Relaxed surfaces of Sc2S4Zr17Si25Cu6Ga3 (Amm2)

Miller indices refer to the conventional cell with roughly a = 3.6 Å, b = 3.6 Å, c = 135.9 Å. A slab's termination, or an adsorbate's site, needn't be the most stable one. Unless it was free, the lattice is the bulk crystal's, which may come from another functional.

A (001) slab (6 Cu, 3 Ga, 4 S, 2 Sc, 25 Si and 17 Zr atoms), relaxed in r2SCAN with the first 51 atoms held:
57
Lattice="3.6854 0 0 0 3.7008 0 0 0 82.0898" pbc="T T F"
Si 0 0 10.588
Si 1.843 1.85 10.586
Zr 0 1.85 12.718
Si 1.843 0 13.621
Cu 0 0 15.131
Cu 1.843 1.85 15.124
Si 0 1.85 16.636
Zr 1.843 0 17.536
Si 0 0 19.66
Si 1.843 1.85 19.664
Zr 0 1.85 21.82
Si 1.843 0 22.634
Si 0 0 24.169
Zr 1.843 1.85 24.85
Zr 0 0 26.946
Si 1.843 1.85 27.658
Si 0 1.85 29.27
Zr 1.843 0 29.853
Ga 0 0 32.133
Ga 1.843 1.85 32.178
Zr 0 1.85 34.456
Si 1.843 0 35.058
Si 0 0 36.662
Zr 1.843 1.85 37.374
Zr 0 0 39.467
Si 1.843 1.85 40.164
Si 0 1.85 41.716
Zr 1.843 0 42.455
Ga 0 0 44.667
Si 1.843 1.85 44.676
Zr 0 1.85 46.893
Si 1.843 0 47.578
Si 0 0 49.143
Zr 1.843 1.85 49.953
Si 1.843 0 52.099
Si 0 1.85 52.104
Zr 0 0 54.234
Si 1.843 1.85 55.094
Cu 1.843 0 56.638
Cu 0 1.85 56.643
Si 0 0 58.03
Zr 1.843 1.85 59.188
Si 0 0 60.338
Cu 1.843 0 61.734
Cu 0 1.85 61.732
Si 1.843 1.85 63.275
Zr 0 0 64.146
Si 1.843 0 66.279
Si 0 1.85 66.283
Zr 1.843 1.85 68.391
S 0 0 69.357
S 0 1.85 7.537
Zr 1.843 0 8.426
S 1.843 1.85 71.819
Sc 0 0 71.991
Sc 1.843 1.85 74.333
S 0 0 74.664

A (001) slab with H added as an adsorbate (12 Cu, 6 Ga, 1 H, 8 S, 4 Sc, 50 Si and 34 Zr atoms), relaxed in r2SCAN with the first 106 atoms held:
115
Lattice="3.6854 3.7008 0 -3.6854 3.7008 0 0 0 82.0898" pbc="T T F"
S 0 1.85 6.287
S 0 5.551 6.287
Zr -1.843 3.701 7.176
Zr 1.843 3.701 7.176
Si 0 0 9.338
Si -1.843 1.85 9.336
Si 1.843 1.85 9.336
Si 0 3.701 9.338
Zr 0 1.85 11.468
Zr 0 5.551 11.468
Si -1.843 3.701 12.371
Si 1.843 3.701 12.371
Cu 0 0 13.881
Cu -1.843 1.85 13.874
Cu 1.843 1.85 13.874
Cu 0 3.701 13.881
Si 0 1.85 15.386
Si 0 5.551 15.386
Zr -1.843 3.701 16.286
Zr 1.843 3.701 16.286
Si 0 0 18.41
Si -1.843 1.85 18.414
Si 1.843 1.85 18.414
Si 0 3.701 18.41
Zr 0 1.85 20.57
Zr 0 5.551 20.57
Si -1.843 3.701 21.384
Si 1.843 3.701 21.384
Si 0 0 22.919
Si 0 3.701 22.919
Zr -1.843 1.85 23.6
Zr 1.843 1.85 23.6
Zr 0 0 25.696
Zr 0 3.701 25.696
Si -1.843 1.85 26.408
Si 1.843 1.85 26.408
Si 0 1.85 28.02
Si 0 5.551 28.02
Zr -1.843 3.701 28.603
Zr 1.843 3.701 28.603
Ga 0 0 30.883
Ga -1.843 1.85 30.928
Ga 1.843 1.85 30.928
Ga 0 3.701 30.883
Zr 0 1.85 33.206
Zr 0 5.551 33.206
Si -1.843 3.701 33.808
Si 1.843 3.701 33.808
Si 0 0 35.412
Si 0 3.701 35.412
Zr -1.843 1.85 36.124
Zr 1.843 1.85 36.124
Zr 0 0 38.217
Zr 0 3.701 38.217
Si -1.843 1.85 38.914
Si 1.843 1.85 38.914
Si 0 1.85 40.466
Si 0 5.551 40.466
Zr -1.843 3.701 41.205
Zr 1.843 3.701 41.205
Ga 0 0 43.417
Si -1.843 1.85 43.426
Si 1.843 1.85 43.426
Ga 0 3.701 43.417
Zr 0 1.85 45.643
Zr 0 5.551 45.643
Si -1.843 3.701 46.328
Si 1.843 3.701 46.328
Si 0 0 47.893
Si 0 3.701 47.893
Zr -1.843 1.85 48.703
Zr 1.843 1.85 48.703
Si -1.843 3.701 50.849
Si 1.843 3.701 50.849
Si 0 1.85 50.854
Si 0 5.551 50.854
Zr 0 0 52.984
Zr 0 3.701 52.984
Si -1.843 1.85 53.844
Si 1.843 1.85 53.844
Cu 0 1.85 55.393
Cu -1.843 3.701 55.388
Cu 1.843 3.701 55.388
Cu 0 5.551 55.393
Si 0 0 56.78
Si 0 3.701 56.78
Zr -1.843 1.85 57.938
Zr 1.843 1.85 57.938
Si 0 0 59.088
Si 0 3.701 59.088
Cu 0 1.85 60.482
Cu -1.843 3.701 60.484
Cu 1.843 3.701 60.484
Cu 0 5.551 60.482
Si -1.843 1.85 62.025
Si 1.843 1.85 62.025
Zr 0 0 62.896
Zr 0 3.701 62.896
Si 0 1.85 65.033
Si -1.843 3.701 65.029
Si 1.843 3.701 65.029
Si 0 5.551 65.033
Zr -1.843 1.85 67.141
Zr 1.843 1.85 67.141
S 0 0 68.107
S 0 3.701 68.107
S -1.843 1.85 70.611
Sc 0 0 70.727
S 1.843 1.85 70.68
Sc 0 3.701 70.727
Sc -1.843 1.85 73.143
S 0 0 73.346
S 0 3.701 73.346
Sc 1.843 1.85 73.415
H 1.843 1.85 75.225

A (001) slab with H added as an adsorbate (12 Cu, 6 Ga, 1 H, 8 S, 4 Sc, 50 Si and 34 Zr atoms), relaxed in r2SCAN with the first 106 atoms held:
115
Lattice="3.6854 3.7008 0 -3.6854 3.7008 0 0 0 82.0898" pbc="T T F"
S 0 0 6.176
S 0 3.701 6.176
Sc -1.843 1.85 6.507
Sc 1.843 1.85 6.507
Sc 0 0 8.849
Sc 0 3.701 8.849
S -1.843 1.85 9.021
S 1.843 1.85 9.021
S 0 0 11.482
S 0 3.701 11.482
Zr -1.843 1.85 12.449
Zr 1.843 1.85 12.449
Si 0 1.85 14.557
Si -1.843 3.701 14.561
Si 1.843 3.701 14.561
Si 0 5.551 14.557
Zr 0 0 16.694
Zr 0 3.701 16.694
Si -1.843 1.85 17.564
Si 1.843 1.85 17.564
Cu 0 1.85 19.108
Cu -1.843 3.701 19.105
Cu 1.843 3.701 19.105
Cu 0 5.551 19.108
Si 0 0 20.502
Si 0 3.701 20.502
Zr -1.843 1.85 21.652
Zr 1.843 1.85 21.652
Si 0 0 22.81
Si 0 3.701 22.81
Cu 0 1.85 24.197
Cu -1.843 3.701 24.202
Cu 1.843 3.701 24.202
Cu 0 5.551 24.197
Si -1.843 1.85 25.746
Si 1.843 1.85 25.746
Zr 0 0 26.606
Zr 0 3.701 26.606
Si 0 1.85 28.736
Si -1.843 3.701 28.74
Si 1.843 3.701 28.74
Si 0 5.551 28.736
Zr -1.843 1.85 30.887
Zr 1.843 1.85 30.887
Si 0 0 31.697
Si 0 3.701 31.697
Si -1.843 3.701 33.262
Si 1.843 3.701 33.262
Zr 0 1.85 33.947
Zr 0 5.551 33.947
Ga 0 0 36.172
Si -1.843 1.85 36.164
Si 1.843 1.85 36.164
Ga 0 3.701 36.172
Zr -1.843 3.701 38.384
Zr 1.843 3.701 38.384
Si 0 1.85 39.124
Si 0 5.551 39.124
Si -1.843 1.85 40.676
Si 1.843 1.85 40.676
Zr 0 0 41.372
Zr 0 3.701 41.372
Zr -1.843 1.85 43.465
Zr 1.843 1.85 43.465
Si 0 0 44.178
Si 0 3.701 44.178
Si -1.843 3.701 45.781
Si 1.843 3.701 45.781
Zr 0 1.85 46.383
Zr 0 5.551 46.383
Ga 0 0 48.707
Ga -1.843 1.85 48.662
Ga 1.843 1.85 48.662
Ga 0 3.701 48.707
Zr -1.843 3.701 50.986
Zr 1.843 3.701 50.986
Si 0 1.85 51.57
Si 0 5.551 51.57
Si -1.843 1.85 53.182
Si 1.843 1.85 53.182
Zr 0 0 53.894
Zr 0 3.701 53.894
Zr -1.843 1.85 55.99
Zr 1.843 1.85 55.99
Si 0 0 56.671
Si 0 3.701 56.671
Si -1.843 3.701 58.206
Si 1.843 3.701 58.206
Zr 0 1.85 59.02
Zr 0 5.551 59.02
Si 0 0 61.18
Si -1.843 1.85 61.176
Si 1.843 1.85 61.176
Si 0 3.701 61.18
Zr -1.843 3.701 63.303
Zr 1.843 3.701 63.303
Si 0 1.85 64.204
Si 0 5.551 64.204
Cu 0 0 65.709
Cu -1.843 1.85 65.716
Cu 1.843 1.85 65.716
Cu 0 3.701 65.709
Si -1.843 3.701 67.219
Si 1.843 3.701 67.219
Zr 0 1.85 68.122
Zr 0 5.551 68.122
Si -1.843 1.85 70.108
Si 1.842 1.85 70.257
Si -0.001 3.701 70.257
Si 3.684 3.701 70.257
H -1.836 1.85 71.674
Zr 1.84 3.625 72.431
Zr -1.845 3.777 72.431
S 0.048 1.85 73.416
S -0.056 5.551 73.415

A (001) slab with CO added as an adsorbate (1 C, 12 Cu, 6 Ga, 1 O, 8 S, 4 Sc, 50 Si and 34 Zr atoms), relaxed in r2SCAN with the first 106 atoms held:
116
Lattice="3.6854 3.7008 0 -3.6854 3.7008 0 0 0 82.0898" pbc="T T F"
S 0 1.85 6.287
S 0 5.551 6.287
Zr -1.843 3.701 7.176
Zr 1.843 3.701 7.176
Si 0 0 9.338
Si -1.843 1.85 9.336
Si 1.843 1.85 9.336
Si 0 3.701 9.338
Zr 0 1.85 11.468
Zr 0 5.551 11.468
Si -1.843 3.701 12.371
Si 1.843 3.701 12.371
Cu 0 0 13.881
Cu -1.843 1.85 13.874
Cu 1.843 1.85 13.874
Cu 0 3.701 13.881
Si 0 1.85 15.386
Si 0 5.551 15.386
Zr -1.843 3.701 16.286
Zr 1.843 3.701 16.286
Si 0 0 18.41
Si -1.843 1.85 18.414
Si 1.843 1.85 18.414
Si 0 3.701 18.41
Zr 0 1.85 20.57
Zr 0 5.551 20.57
Si -1.843 3.701 21.384
Si 1.843 3.701 21.384
Si 0 0 22.919
Si 0 3.701 22.919
Zr -1.843 1.85 23.6
Zr 1.843 1.85 23.6
Zr 0 0 25.696
Zr 0 3.701 25.696
Si -1.843 1.85 26.408
Si 1.843 1.85 26.408
Si 0 1.85 28.02
Si 0 5.551 28.02
Zr -1.843 3.701 28.603
Zr 1.843 3.701 28.603
Ga 0 0 30.883
Ga -1.843 1.85 30.928
Ga 1.843 1.85 30.928
Ga 0 3.701 30.883
Zr 0 1.85 33.206
Zr 0 5.551 33.206
Si -1.843 3.701 33.808
Si 1.843 3.701 33.808
Si 0 0 35.412
Si 0 3.701 35.412
Zr -1.843 1.85 36.124
Zr 1.843 1.85 36.124
Zr 0 0 38.217
Zr 0 3.701 38.217
Si -1.843 1.85 38.914
Si 1.843 1.85 38.914
Si 0 1.85 40.466
Si 0 5.551 40.466
Zr -1.843 3.701 41.205
Zr 1.843 3.701 41.205
Ga 0 0 43.417
Si -1.843 1.85 43.426
Si 1.843 1.85 43.426
Ga 0 3.701 43.417
Zr 0 1.85 45.643
Zr 0 5.551 45.643
Si -1.843 3.701 46.328
Si 1.843 3.701 46.328
Si 0 0 47.893
Si 0 3.701 47.893
Zr -1.843 1.85 48.703
Zr 1.843 1.85 48.703
Si -1.843 3.701 50.849
Si 1.843 3.701 50.849
Si 0 1.85 50.854
Si 0 5.551 50.854
Zr 0 0 52.984
Zr 0 3.701 52.984
Si -1.843 1.85 53.844
Si 1.843 1.85 53.844
Cu 0 1.85 55.393
Cu -1.843 3.701 55.388
Cu 1.843 3.701 55.388
Cu 0 5.551 55.393
Si 0 0 56.78
Si 0 3.701 56.78
Zr -1.843 1.85 57.938
Zr 1.843 1.85 57.938
Si 0 0 59.088
Si 0 3.701 59.088
Cu 0 1.85 60.482
Cu -1.843 3.701 60.484
Cu 1.843 3.701 60.484
Cu 0 5.551 60.482
Si -1.843 1.85 62.025
Si 1.843 1.85 62.025
Zr 0 0 62.896
Zr 0 3.701 62.896
Si 0 1.85 65.033
Si -1.843 3.701 65.029
Si 1.843 3.701 65.029
Si 0 5.551 65.033
Zr -1.843 1.85 67.141
Zr 1.843 1.85 67.141
S 0 0 68.107
S 0 3.701 68.107
S -1.845 1.854 70.588
S 1.841 1.853 70.559
Sc -0.002 0.003 70.75
Sc -0.002 3.704 70.75
Sc -1.845 1.854 73.104
Sc 1.839 1.856 73.172
S -0.003 0.004 73.363
S -0.005 3.706 73.363
C -1.839 5.543 75.447
O -1.837 5.536 76.586

A (001) slab with CO added as an adsorbate (1 C, 12 Cu, 6 Ga, 1 O, 8 S, 4 Sc, 50 Si and 34 Zr atoms), relaxed in r2SCAN with the first 106 atoms held:
116
Lattice="3.6854 3.7008 0 -3.6854 3.7008 0 0 0 82.0898" pbc="T T F"
S 0 1.85 6.287
S 0 5.551 6.287
Zr -1.843 3.701 7.176
Zr 1.843 3.701 7.176
Si 0 0 9.338
Si -1.843 1.85 9.336
Si 1.843 1.85 9.336
Si 0 3.701 9.338
Zr 0 1.85 11.468
Zr 0 5.551 11.468
Si -1.843 3.701 12.371
Si 1.843 3.701 12.371
Cu 0 0 13.881
Cu -1.843 1.85 13.874
Cu 1.843 1.85 13.874
Cu 0 3.701 13.881
Si 0 1.85 15.386
Si 0 5.551 15.386
Zr -1.843 3.701 16.286
Zr 1.843 3.701 16.286
Si 0 0 18.41
Si -1.843 1.85 18.414
Si 1.843 1.85 18.414
Si 0 3.701 18.41
Zr 0 1.85 20.57
Zr 0 5.551 20.57
Si -1.843 3.701 21.384
Si 1.843 3.701 21.384
Si 0 0 22.919
Si 0 3.701 22.919
Zr -1.843 1.85 23.6
Zr 1.843 1.85 23.6
Zr 0 0 25.696
Zr 0 3.701 25.696
Si -1.843 1.85 26.408
Si 1.843 1.85 26.408
Si 0 1.85 28.02
Si 0 5.551 28.02
Zr -1.843 3.701 28.603
Zr 1.843 3.701 28.603
Ga 0 0 30.883
Ga -1.843 1.85 30.928
Ga 1.843 1.85 30.928
Ga 0 3.701 30.883
Zr 0 1.85 33.206
Zr 0 5.551 33.206
Si -1.843 3.701 33.808
Si 1.843 3.701 33.808
Si 0 0 35.412
Si 0 3.701 35.412
Zr -1.843 1.85 36.124
Zr 1.843 1.85 36.124
Zr 0 0 38.217
Zr 0 3.701 38.217
Si -1.843 1.85 38.914
Si 1.843 1.85 38.914
Si 0 1.85 40.466
Si 0 5.551 40.466
Zr -1.843 3.701 41.205
Zr 1.843 3.701 41.205
Ga 0 0 43.417
Si -1.843 1.85 43.426
Si 1.843 1.85 43.426
Ga 0 3.701 43.417
Zr 0 1.85 45.643
Zr 0 5.551 45.643
Si -1.843 3.701 46.328
Si 1.843 3.701 46.328
Si 0 0 47.893
Si 0 3.701 47.893
Zr -1.843 1.85 48.703
Zr 1.843 1.85 48.703
Si -1.843 3.701 50.849
Si 1.843 3.701 50.849
Si 0 1.85 50.854
Si 0 5.551 50.854
Zr 0 0 52.984
Zr 0 3.701 52.984
Si -1.843 1.85 53.844
Si 1.843 1.85 53.844
Cu 0 1.85 55.393
Cu -1.843 3.701 55.388
Cu 1.843 3.701 55.388
Cu 0 5.551 55.393
Si 0 0 56.78
Si 0 3.701 56.78
Zr -1.843 1.85 57.938
Zr 1.843 1.85 57.938
Si 0 0 59.088
Si 0 3.701 59.088
Cu 0 1.85 60.482
Cu -1.843 3.701 60.484
Cu 1.843 3.701 60.484
Cu 0 5.551 60.482
Si -1.843 1.85 62.025
Si 1.843 1.85 62.025
Zr 0 0 62.896
Zr 0 3.701 62.896
Si 0 1.85 65.033
Si -1.843 3.701 65.029
Si 1.843 3.701 65.029
Si 0 5.551 65.033
Zr -1.843 1.85 67.141
Zr 1.843 1.85 67.141
S 0 0 68.107
S 0 3.701 68.107
S -1.83 1.849 70.683
Sc -0.022 3.73 70.715
Sc -0.022 7.37 70.715
S 1.803 1.849 70.752
S -0.008 3.89 73.272
S -0.008 7.209 73.272
Sc -1.616 1.849 73.383
Sc 1.567 1.849 73.478
C -0.219 1.848 75.088
O 0.856 1.848 75.62
